Relaxed crystal structures

TiW2Os (F-43m), relaxed in PBE:
{"group": "F-43m", "cell": {"a": 6.281}, "sites": [["Ti", "4a", 0, 0, 0], ["Os", "4c", 0.25, 0.25, 0.25], ["W", "4b", 0.5, 0.5, 0.5], ["W", "4d", 0.75, 0.75, 0.75]]}

TiTaOs2 (Pmma), relaxed in PBE:
{"group": "Pmma", "cell": {"a": 4.458, "b": 3.109, "c": 8.958}, "sites": [["Ti", "2e", 0.25, 0, 0.1205], ["Ta", "2e", 0.25, 0, 0.6243], ["Os", "2f", 0.25, 0.5, 0.8788], ["Os", "2f", 0.25, 0.5, 0.3616]]}

Ti3Ta2Os5 (P4/mmm), relaxed in PBE:
{"group": "P4/mmm", "cell": {"a": 3.116, "c": 15.812}, "sites": [["Ti", "1a", 0, 0, 0], ["Os", "2h", 0.5, 0.5, 0.0969], ["Ta", "2g", 0, 0, 0.2016], ["Os", "2h", 0.5, 0.5, 0.3058], ["Ti", "2g", 0, 0, 0.4033], ["Os", "1d", 0.5, 0.5, 0.5]]}
